Relaxed structures from a DFT study of the Ti-terminated rock-salt TiN(111) / bcc Mo(110) junction

They can include metastable forms and reference structures, such as a clean host or a free molecule. Learned potentials proposed many of the starting structures, and made any amorphous part.

The stack (Mo50N36Ti45), relaxed in r2SCAN under constraints:
131
Lattice="5.2042 0 0 -2.4833 13.4508 0 0 0 34" pbc="T T F"
Ti 2.622 1.482 6.5
Ti 0.033 2.977 6.5
Ti 2.649 4.471 6.5
Ti 0.06 5.966 6.5
Ti 2.675 7.46 6.5
Ti 0.086 8.955 6.5
Ti 2.701 10.45 6.5
Ti 0.113 11.944 6.5
Ti -2.476 13.439 6.5
N 4.356 1.484 7.721
N 1.767 2.978 7.721
N -0.822 4.473 7.721
N 1.794 5.967 7.721
N -0.795 7.462 7.721
N 1.82 8.956 7.721
N -0.769 10.451 7.721
N 1.847 11.945 7.721
N -0.742 13.44 7.721
Ti 0.886 1.485 8.941
Ti 3.501 2.98 8.941
Ti 0.912 4.474 8.941
Ti 3.528 5.969 8.941
Ti 0.939 7.463 8.941
Ti -1.65 8.958 8.941
Ti 0.965 10.452 8.941
Ti -1.624 11.947 8.941
Ti 0.992 13.441 8.941
N 2.62 1.486 10.162
N 0.031 2.981 10.162
N 2.646 4.475 10.162
N 0.057 5.97 10.162
N 2.673 7.465 10.162
N 0.084 8.959 10.162
N 2.699 10.454 10.162
N 0.11 11.948 10.162
N -2.479 13.443 10.162
Ti 4.362 1.491 11.396
Ti 1.769 2.987 11.394
Ti -0.826 4.483 11.392
Ti 1.785 5.978 11.393
Ti -0.804 7.473 11.397
Ti 1.818 8.966 11.401
Ti -0.764 10.458 11.402
Ti 1.855 11.951 11.402
Ti -0.734 13.446 11.4
N 3.486 0 12.604
N 0.89 1.497 12.602
N 3.494 2.992 12.602
N 0.896 4.485 12.601
N 3.508 5.976 12.602
N 0.925 7.466 12.606
N -1.653 8.96 12.61
N 0.973 10.456 12.612
N -1.611 11.953 12.609
Ti 2.62 1.487 13.832
Ti 0.013 2.979 13.838
Ti 2.614 4.474 13.848
Ti 2.72 10.456 13.842
Ti 0.135 11.952 13.834
Ti -2.463 13.445 13.832
Ti 0.023 5.97 13.856
Ti 2.651 7.465 13.858
Ti 0.084 8.961 13.85
N 4.372 1.504 15.048
N 1.751 2.992 15.043
N 4.339 4.481 15.045
N 1.785 0.013 15.06
N 1.735 5.97 15.055
N -0.846 7.46 15.068
N 1.804 8.957 15.078
N -0.738 10.463 15.083
N 1.9 11.967 15.074
Ti 3.564 0.056 16.236
Ti 0.932 1.532 16.235
Ti 3.49 3.001 16.235
Ti 0.845 4.472 16.237
Ti 3.427 5.958 16.235
Ti 0.85 7.47 16.226
Ti 3.533 8.997 16.222
Ti 1.023 10.516 16.222
Ti -1.526 12.02 16.233
Mo 2.444 1.031 18.54
Mo -0.338 2.377 18.532
Mo 2.083 3.726 18.537
Mo -0.726 5.07 18.561
Mo 1.62 6.405 18.598
Mo -1.29 7.742 18.61
Mo 0.98 9.092 18.585
Mo 3.274 10.45 18.578
Mo 0.399 11.802 18.576
Mo 2.765 13.143 18.56
Mo 3.913 0.362 20.772
Mo 1.073 1.707 20.763
Mo 3.437 3.047 20.762
Mo 0.595 4.386 20.773
Mo 2.952 5.73 20.789
Mo 0.1 7.082 20.808
Mo 2.443 8.431 20.827
Mo -0.421 9.774 20.825
Mo 1.922 11.116 20.803
Mo -0.93 12.464 20.785
Mo 2.496 1.03 23.007
Mo -0.35 2.372 23.007
Mo 2.01 3.715 23.009
Mo -0.838 5.058 23.014
Mo 1.513 6.401 23.021
Mo -1.342 7.747 23.026
Mo 1.01 9.1 23.026
Mo -1.842 10.452 23.025
Mo 0.509 11.798 23.02
Mo -2.343 13.14 23.013
Mo 3.926 0.355 25.25
Mo 1.076 1.7 25.25
Mo 3.43 3.045 25.25
Mo 0.579 4.39 25.25
Mo 2.933 5.735 25.25
Mo 0.082 7.08 25.25
Mo 2.436 8.426 25.25
Mo -0.414 9.771 25.25
Mo 1.94 11.116 25.25
Mo -0.911 12.461 25.25
Mo 2.501 1.028 27.481
Mo -0.349 2.373 27.481
Mo 2.004 3.718 27.481
Mo -0.846 5.063 27.481
Mo 1.508 6.408 27.481
Mo -1.343 7.753 27.481
Mo 1.011 9.098 27.481
Mo -1.839 10.443 27.481
Mo 0.514 11.788 27.481
Mo -2.336 13.133 27.481

The stack (Mo50N36Ti45, net moment 8.5 μB), relaxed in r2SCAN under constraints:
131
Lattice="5.2042 0 0 -2.4833 13.4508 0 0 0 34" pbc="T T F"
Ti 2.622 1.482 6.5
Ti 0.033 2.977 6.5
Ti 2.649 4.471 6.5
Ti 0.06 5.966 6.5
Ti 2.675 7.46 6.5
Ti 0.086 8.955 6.5
Ti 2.701 10.45 6.5
Ti 0.113 11.944 6.5
Ti -2.476 13.439 6.5
N 4.356 1.484 7.721
N 1.767 2.978 7.721
N -0.822 4.473 7.721
N 1.794 5.967 7.721
N -0.795 7.462 7.721
N 1.82 8.956 7.721
N -0.769 10.451 7.721
N 1.847 11.945 7.721
N -0.742 13.44 7.721
Ti 0.886 1.485 8.941
Ti 3.501 2.98 8.941
Ti 0.912 4.474 8.941
Ti 3.528 5.969 8.941
Ti 0.939 7.463 8.941
Ti -1.65 8.958 8.941
Ti 0.965 10.452 8.941
Ti -1.624 11.947 8.941
Ti 0.992 13.441 8.941
N 2.62 1.486 10.162
N 0.031 2.981 10.162
N 2.646 4.475 10.162
N 0.057 5.97 10.162
N 2.673 7.465 10.162
N 0.084 8.959 10.162
N 2.699 10.454 10.162
N 0.11 11.948 10.162
N -2.479 13.443 10.162
Ti 4.362 1.49 11.396
Ti 1.769 2.987 11.393
Ti -0.826 4.483 11.392
Ti 1.785 5.977 11.393
Ti -0.803 7.472 11.396
Ti 1.818 8.965 11.401
Ti -0.764 10.457 11.402
Ti 1.855 11.951 11.401
Ti -0.734 13.445 11.399
N 3.486 -0.001 12.608
N 0.889 1.496 12.606
N 3.494 2.991 12.605
N 0.896 4.484 12.605
N 3.508 5.975 12.607
N 0.925 7.465 12.61
N -1.653 8.959 12.614
N 0.973 10.455 12.616
N -1.611 11.952 12.613
Ti 2.619 1.486 13.834
Ti 0.013 2.978 13.84
Ti 2.614 4.473 13.85
Ti 2.72 10.454 13.845
Ti 0.135 11.951 13.837
Ti -2.463 13.444 13.834
Ti 0.023 5.969 13.859
Ti 2.651 7.464 13.86
Ti 0.084 8.959 13.853
N 4.371 1.502 15.049
N 1.75 2.991 15.043
N 4.338 4.479 15.046
N 1.784 0.011 15.06
N 1.735 5.969 15.056
N -0.845 7.459 15.069
N 1.805 8.956 15.079
N -0.738 10.462 15.084
N 1.9 11.966 15.074
Ti 3.563 0.053 16.239
Ti 0.931 1.529 16.237
Ti 3.489 2.998 16.237
Ti 0.844 4.47 16.239
Ti 3.427 5.956 16.237
Ti 0.851 7.468 16.229
Ti 3.533 8.995 16.225
Ti 1.023 10.514 16.225
Ti -1.527 12.017 16.235
Mo 2.442 1.028 18.542
Mo -0.34 2.373 18.534
Mo 2.081 3.722 18.54
Mo -0.728 5.066 18.563
Mo 1.618 6.402 18.601
Mo -1.292 7.738 18.612
Mo 0.978 9.088 18.587
Mo 3.272 10.447 18.58
Mo 0.397 11.799 18.579
Mo 2.763 13.139 18.562
Mo 3.912 0.359 20.774
Mo 1.072 1.704 20.765
Mo 3.436 3.044 20.764
Mo 0.593 4.384 20.776
Mo 2.951 5.727 20.792
Mo 0.098 7.079 20.811
Mo 2.442 8.428 20.83
Mo -0.423 9.771 20.828
Mo 1.92 11.114 20.806
Mo -0.931 12.461 20.787
Mo 2.495 1.028 23.01
Mo -0.351 2.37 23.01
Mo 2.009 3.713 23.012
Mo -0.839 5.056 23.017
Mo 1.512 6.399 23.024
Mo -1.343 7.745 23.028
Mo 1.009 9.098 23.029
Mo -1.843 10.45 23.027
Mo 0.508 11.796 23.023
Mo -2.344 13.138 23.015
Mo 3.926 0.354 25.253
Mo 1.075 1.699 25.253
Mo 3.429 3.044 25.253
Mo 0.579 4.389 25.253
Mo 2.932 5.734 25.253
Mo 0.082 7.079 25.253
Mo 2.436 8.424 25.253
Mo -0.415 9.769 25.253
Mo 1.939 11.114 25.253
Mo -0.911 12.459 25.253
Mo 2.501 1.026 27.484
Mo -0.35 2.371 27.484
Mo 2.004 3.716 27.484
Mo -0.847 5.062 27.484
Mo 1.507 6.407 27.484
Mo -1.343 7.752 27.484
Mo 1.011 9.097 27.484
Mo -1.84 10.442 27.484
Mo 0.514 11.787 27.484
Mo -2.337 13.132 27.484

One of the parted halves (N36Ti45), relaxed in r2SCAN with the first 36 atoms held:
81
Lattice="5.2042 0 0 -2.4833 13.4508 0 0 0 34" pbc="T T F"
Ti 2.622 1.482 6.5
Ti 0.033 2.977 6.5
Ti 2.649 4.471 6.5
Ti 0.06 5.966 6.5
Ti 2.675 7.46 6.5
Ti 0.086 8.955 6.5
Ti 2.701 10.45 6.5
Ti 0.113 11.944 6.5
Ti -2.476 13.439 6.5
N 4.356 1.484 7.721
N 1.767 2.978 7.721
N -0.822 4.473 7.721
N 1.794 5.967 7.721
N -0.795 7.462 7.721
N 1.82 8.956 7.721
N -0.769 10.451 7.721
N 1.847 11.945 7.721
N -0.742 13.44 7.721
Ti 0.886 1.485 8.941
Ti 3.501 2.98 8.941
Ti 0.912 4.474 8.941
Ti 3.528 5.969 8.941
Ti 0.939 7.463 8.941
Ti -1.65 8.958 8.941
Ti 0.965 10.452 8.941
Ti -1.624 11.947 8.941
Ti 0.992 13.441 8.941
N 2.62 1.486 10.162
N 0.031 2.981 10.162
N 2.646 4.475 10.162
N 0.057 5.97 10.162
N 2.673 7.465 10.162
N 0.084 8.959 10.162
N 2.699 10.454 10.162
N 0.11 11.948 10.162
N -2.479 13.443 10.162
Ti 4.354 1.488 11.391
Ti 1.765 2.983 11.39
Ti -0.824 4.476 11.391
Ti 1.792 5.972 11.39
Ti -0.797 7.466 11.39
Ti 1.818 8.96 11.39
Ti -0.771 10.455 11.39
Ti 1.844 11.95 11.39
Ti -0.744 13.444 11.39
N 0.883 1.49 12.597
N 3.498 2.985 12.597
N 0.909 4.479 12.597
N 3.525 5.974 12.597
N 0.936 7.468 12.597
N -1.653 8.963 12.597
N 0.962 10.458 12.597
N -1.626 11.952 12.597
N 0.989 13.447 12.597
Ti 2.617 1.491 13.844
Ti 0.028 2.986 13.844
Ti 2.644 4.48 13.844
Ti 0.055 5.975 13.843
Ti 2.67 7.47 13.843
Ti 0.082 8.964 13.844
Ti 2.696 10.458 13.843
Ti 0.108 11.953 13.844
Ti -2.482 13.448 13.843
N 4.351 1.493 15.081
N 1.762 2.987 15.081
N -0.827 4.482 15.081
N 1.789 5.976 15.081
N -0.8 7.472 15.081
N 1.815 8.965 15.081
N -0.774 10.46 15.081
N 1.842 11.955 15.081
N -0.748 13.449 15.082
Ti 3.47 0.001 16.168
Ti 0.88 1.495 16.168
Ti 3.495 2.991 16.168
Ti 0.906 4.484 16.168
Ti 3.522 5.98 16.167
Ti 0.933 7.473 16.168
Ti -1.656 8.969 16.167
Ti 0.96 10.463 16.168
Ti -1.629 11.958 16.168

One of the parted halves (N36Ti45, net moment 17.2 μB), relaxed in r2SCAN with the first 36 atoms held:
81
Lattice="5.2042 0 0 -2.4833 13.4508 0 0 0 34" pbc="T T F"
Ti 2.622 1.482 6.5
Ti 0.033 2.977 6.5
Ti 2.649 4.471 6.5
Ti 0.06 5.966 6.5
Ti 2.675 7.46 6.5
Ti 0.086 8.955 6.5
Ti 2.701 10.45 6.5
Ti 0.113 11.944 6.5
Ti -2.476 13.439 6.5
N 4.356 1.484 7.721
N 1.767 2.978 7.721
N -0.822 4.473 7.721
N 1.794 5.967 7.721
N -0.795 7.462 7.721
N 1.82 8.956 7.721
N -0.769 10.451 7.721
N 1.847 11.945 7.721
N -0.742 13.44 7.721
Ti 0.886 1.485 8.941
Ti 3.501 2.98 8.941
Ti 0.912 4.474 8.941
Ti 3.528 5.969 8.941
Ti 0.939 7.463 8.941
Ti -1.65 8.958 8.941
Ti 0.965 10.452 8.941
Ti -1.624 11.947 8.941
Ti 0.992 13.441 8.941
N 2.62 1.486 10.162
N 0.031 2.981 10.162
N 2.646 4.475 10.162
N 0.057 5.97 10.162
N 2.673 7.465 10.162
N 0.084 8.959 10.162
N 2.699 10.454 10.162
N 0.11 11.948 10.162
N -2.479 13.443 10.162
Ti 4.354 1.488 11.387
Ti 1.765 2.983 11.387
Ti -0.824 4.477 11.387
Ti 1.792 5.972 11.387
Ti -0.798 7.466 11.387
Ti 1.818 8.96 11.387
Ti -0.771 10.455 11.387
Ti 1.844 11.95 11.387
Ti -0.745 13.444 11.387
N 0.883 1.49 12.609
N 3.499 2.984 12.61
N 0.91 4.479 12.61
N 3.525 5.974 12.61
N 0.936 7.468 12.61
N -1.653 8.962 12.609
N 0.962 10.457 12.61
N -1.626 11.952 12.609
N 0.989 13.446 12.61
Ti 2.617 1.491 13.851
Ti 0.029 2.985 13.852
Ti 2.644 4.48 13.851
Ti 0.055 5.974 13.851
Ti 2.67 7.469 13.852
Ti 0.081 8.964 13.851
Ti 2.697 10.458 13.851
Ti 0.108 11.952 13.851
Ti -2.481 13.447 13.851
N 4.351 1.493 15.077
N 1.762 2.988 15.078
N -0.827 4.482 15.077
N 1.789 5.976 15.077
N -0.8 7.471 15.077
N 1.815 8.965 15.077
N -0.774 10.46 15.078
N 1.841 11.955 15.077
N -0.748 13.449 15.078
Ti 3.47 0.001 16.193
Ti 0.879 1.495 16.194
Ti 3.496 2.99 16.193
Ti 0.906 4.485 16.194
Ti 3.523 5.98 16.193
Ti 0.933 7.473 16.193
Ti 3.547 8.969 16.193
Ti 0.961 10.463 16.193
Ti -1.631 11.957 16.193

One of the parted halves (Mo50), relaxed in r2SCAN with the first 20 atoms held:
50
Lattice="5.2042 0 0 -2.4833 13.4508 0 0 0 34" pbc="T T F"
Mo 3.926 0.354 25.253
Mo 1.075 1.699 25.253
Mo 3.429 3.044 25.253
Mo 0.579 4.389 25.253
Mo 2.932 5.734 25.253
Mo 0.082 7.079 25.253
Mo 2.436 8.424 25.253
Mo -0.415 9.769 25.253
Mo 1.939 11.114 25.253
Mo -0.911 12.459 25.253
Mo 2.501 1.026 27.484
Mo -0.35 2.371 27.484
Mo 2.004 3.716 27.484
Mo -0.847 5.062 27.484
Mo 1.507 6.407 27.484
Mo -1.343 7.752 27.484
Mo 1.011 9.097 27.484
Mo -1.84 10.442 27.484
Mo 0.514 11.787 27.484
Mo -2.337 13.132 27.484
Mo 2.499 1.027 18.653
Mo -0.352 2.372 18.653
Mo 2.002 3.718 18.653
Mo -0.848 5.061 18.653
Mo 1.506 6.409 18.653
Mo -1.344 7.751 18.653
Mo 1.009 9.099 18.653
Mo -1.841 10.442 18.653
Mo 0.512 11.788 18.653
Mo -2.339 13.132 18.653
Mo 3.925 0.354 20.778
Mo 1.074 1.699 20.778
Mo 3.428 3.045 20.778
Mo 0.578 4.389 20.778
Mo 2.931 5.734 20.778
Mo 0.081 7.08 20.778
Mo 2.435 8.425 20.778
Mo -0.416 9.77 20.778
Mo 1.938 11.115 20.778
Mo -0.913 12.46 20.778
Mo 2.5 1.026 23.021
Mo -0.35 2.372 23.021
Mo 2.003 3.717 23.021
Mo -0.847 5.062 23.021
Mo 1.507 6.407 23.021
Mo -1.344 7.752 23.021
Mo 1.01 9.097 23.021
Mo -1.84 10.442 23.021
Mo 0.513 11.787 23.021
Mo -2.337 13.132 23.021
